Relaxed structures: F-43m ZnTe(110) on I41/amd HfSiO4(100)

3 cells of ZnTe(110) on 2 of HfSiO4(100), with [001] along [001]; the film is strained by +1.6% and −2.0% in the plane and +0.7% along its normal. The learned potential PET-MAD placed the film on the substrate, for up to three pairs of terminations. DFT then relaxed up to 6 Å on each side of the interface, with the rest of the substrate held and the rest of the film rigid, and the same atoms of each slab alone.

The interface (24 Hf, 96 O, 24 Si, 27 Te and 27 Zn atoms), relaxed in r2SCAN+rVV10:
198
Lattice="5.9625 0 0 0 13.114 0 0 0 51.2" pbc="T T F"
O 5.711 0 6.604
O 4.722 3.277 6.604
O 5.711 6.557 6.604
O 4.722 9.834 6.604
O 3.362 1.182 7.657
O 1.109 2.094 7.656
Si 5.926 3.277 7.661
O 1.108 4.462 7.655
O 3.361 5.371 7.655
Si 4.507 6.555 7.661
O 3.362 7.739 7.657
O 1.109 8.651 7.656
Si 5.926 9.834 7.661
O 1.108 11.019 7.655
O 3.361 11.928 7.655
Si 4.507 13.112 7.661
Hf 1.419 -0.001 7.838
Hf 3.05 3.277 7.838
Hf 1.419 6.556 7.838
Hf 3.05 9.835 7.838
O 4.947 3.279 9.01
O 5.487 6.555 9.009
O 4.947 9.836 9.01
O 5.487 13.112 9.009
O 2.587 3.279 9.857
O 1.883 6.555 9.858
O 2.587 9.836 9.857
O 1.883 13.112 9.858
Si 2.972 -0.001 11.069
Hf 5.941 0 11.061
O 4.043 1.214 11.072
O 0.427 2.063 11.073
Si 1.5 3.277 11.07
Hf 4.493 3.279 11.061
O 0.428 4.492 11.073
O 4.044 5.342 11.072
Si 2.972 6.556 11.069
Hf 5.941 6.557 11.061
O 4.043 7.771 11.072
O 0.427 8.62 11.073
Si 1.5 9.834 11.07
Hf 4.493 9.836 11.061
O 0.428 11.049 11.073
O 4.044 11.899 11.072
O 1.904 0 12.284
O 2.567 3.279 12.284
O 1.904 6.557 12.284
O 2.567 9.835 12.284
O 5.549 0 13.136
O 4.886 3.279 13.136
O 5.549 6.557 13.136
O 4.886 9.835 13.136
Hf 1.491 0 14.35
Si 4.472 0 14.35
O 3.395 1.213 14.35
O 1.077 2.065 14.35
Si 0 3.279 14.35
Hf 2.981 3.279 14.35
O 1.077 4.492 14.35
O 3.395 5.344 14.35
Hf 1.491 6.557 14.35
Si 4.472 6.557 14.35
O 3.395 7.77 14.35
O 1.077 8.622 14.35
Si 0 9.835 14.35
Hf 2.981 9.835 14.35
O 1.077 11.049 14.35
O 3.395 11.901 14.35
O 5.549 0 15.563
O 4.886 3.279 15.563
O 5.549 6.557 15.563
O 4.886 9.835 15.563
O 1.904 0 16.415
O 2.567 3.279 16.415
O 1.904 6.557 16.415
O 2.567 9.835 16.415
Hf 0 0 17.628
Si 2.981 0 17.628
O 4.058 1.213 17.628
O 0.414 2.065 17.628
Si 1.491 3.279 17.628
Hf 4.472 3.279 17.628
O 0.414 4.492 17.628
O 4.058 5.344 17.628
Hf 0 6.557 17.628
Si 2.981 6.557 17.628
O 4.058 7.77 17.628
O 0.414 8.622 17.628
Si 1.491 9.835 17.628
Hf 4.472 9.835 17.628
O 0.414 11.049 17.628
O 4.058 11.901 17.628
O 1.904 0 18.841
O 2.567 3.279 18.841
O 1.904 6.557 18.841
O 2.567 9.835 18.841
O 5.549 0 19.693
O 4.886 3.279 19.693
O 5.549 6.557 19.693
O 4.886 9.835 19.693
Hf 1.502 0.008 20.915
O 3.402 1.207 20.911
O 1.067 2.062 20.904
Hf 2.984 3.279 20.909
Si 5.956 3.279 20.916
O 1.067 4.496 20.903
O 3.401 5.351 20.91
Hf 1.502 6.549 20.914
Si 4.475 6.563 20.904
O 3.4 7.777 20.903
O 1.065 8.623 20.917
Hf 2.966 9.836 20.895
Si 5.954 9.836 20.908
O 1.065 11.049 20.917
O 3.4 11.896 20.903
Si 4.476 13.109 20.906
O 4.874 3.28 22.125
O 5.553 6.569 22.122
O 4.855 9.837 22.114
O 5.554 13.102 22.124
O 2.565 3.28 22.937
O 1.926 0.004 22.987
O 1.926 6.554 22.985
O 2.563 9.839 22.974
O 0.419 4.488 24.148
O 0.377 8.639 24.118
Hf 4.419 9.837 24.129
O 0.374 11.034 24.128
Hf 0.014 0.009 24.159
O 0.418 2.075 24.153
Si 1.531 3.281 24.209
Hf 4.448 3.281 24.21
Hf 0.013 6.553 24.155
O 4.006 7.786 24.191
Si 1.477 9.838 24.188
O 4.007 11.889 24.195
Si 2.96 0.025 24.26
O 4.12 1.176 24.278
O 4.119 5.387 24.281
Si 2.959 6.538 24.259
O 2.669 3.28 25.345
O 1.832 0.142 25.41
O 1.828 6.428 25.408
O 2.501 9.84 25.441
Te 5.72 3.302 27.108
Zn 1.201 1.017 27.186
Zn 1.191 5.589 27.191
Te 5.609 7.768 27.155
Zn 1.364 9.861 27.183
Te 5.615 11.962 27.162
Zn 4.244 3.308 29.248
Te 2.759 1.128 29.267
Te 2.758 5.49 29.266
Zn 4.206 7.68 29.34
Zn 4.205 12.052 29.341
Te 2.751 9.865 29.365
Zn 1.246 1.14 31.434
Te 5.71 3.31 31.443
Zn 1.246 5.479 31.435
Te 5.727 7.663 31.473
Zn 1.2 9.866 31.477
Te 5.727 12.068 31.474
Te 2.733 1.124 33.613
Zn 4.215 3.308 33.614
Te 2.733 5.495 33.613
Zn 4.215 7.68 33.614
Te 2.733 9.866 33.613
Zn 4.215 12.051 33.614
Zn 1.233 1.123 35.779
Te 5.714 3.309 35.779
Zn 1.233 5.494 35.779
Te 5.714 7.681 35.779
Zn 1.233 9.865 35.779
Te 5.714 12.052 35.779
Te 2.733 1.124 37.944
Zn 4.215 3.308 37.945
Te 2.733 5.495 37.944
Zn 4.215 7.68 37.945
Te 2.733 9.866 37.944
Zn 4.215 12.051 37.945
Zn 1.222 1.128 40.079
Te 5.698 3.315 40.124
Zn 1.222 5.5 40.079
Te 5.698 7.687 40.124
Zn 1.222 9.871 40.079
Te 5.698 12.058 40.124
Te 2.739 1.136 42.237
Te 2.739 5.507 42.237
Te 2.739 9.878 42.237
Zn 4.232 3.321 42.344
Zn 4.232 7.692 42.344
Zn 4.232 12.063 42.344
Zn 0.767 1.136 43.906
Zn 0.767 5.508 43.906
Zn 0.767 9.879 43.906
Te 5.541 3.322 44.623
Te 5.541 7.694 44.623
Te 5.541 12.065 44.623

The strained slab of F-43m ZnTe(110) alone (27 Te and 27 Zn atoms), relaxed in r2SCAN+rVV10:
54
Lattice="5.9625 0 0 0 13.114 0 0 0 30.72" pbc="T T F"
Te 5.558 3.325 6.516
Te 5.559 7.697 6.516
Te 5.56 12.068 6.516
Zn 0.783 1.139 7.232
Zn 0.781 5.51 7.233
Zn 0.781 9.883 7.234
Zn 4.25 3.326 8.798
Zn 4.248 7.696 8.794
Zn 4.25 12.068 8.796
Te 2.756 1.14 8.903
Te 2.753 5.51 8.904
Te 2.755 9.883 8.903
Te 5.715 3.318 11.014
Te 5.716 7.691 11.014
Te 5.716 12.062 11.014
Zn 1.24 1.131 11.059
Zn 1.238 5.503 11.06
Zn 1.239 9.874 11.06
Te 2.753 1.127 13.194
Zn 4.235 3.312 13.195
Te 2.753 5.498 13.194
Zn 4.235 7.683 13.195
Te 2.753 9.87 13.194
Zn 4.235 12.054 13.195
Zn 1.254 1.126 15.36
Te 5.734 3.312 15.36
Zn 1.254 5.497 15.36
Te 5.734 7.684 15.36
Zn 1.254 9.868 15.36
Te 5.734 12.055 15.36
Te 2.753 1.127 17.526
Zn 4.235 3.312 17.526
Te 2.753 5.498 17.526
Zn 4.235 7.683 17.526
Te 2.753 9.87 17.526
Zn 4.235 12.054 17.526
Zn 1.242 1.131 19.661
Te 5.718 3.318 19.705
Zn 1.242 5.503 19.661
Te 5.718 7.69 19.705
Zn 1.242 9.874 19.661
Te 5.718 12.061 19.705
Te 2.759 1.139 21.819
Te 2.759 5.51 21.819
Te 2.759 9.881 21.819
Zn 4.252 3.324 21.926
Zn 4.252 7.695 21.926
Zn 4.252 12.066 21.926
Zn 0.787 1.139 23.487
Zn 0.787 5.511 23.487
Zn 0.787 9.882 23.487
Te 5.561 3.325 24.204
Te 5.561 7.697 24.204
Te 5.561 12.068 24.204
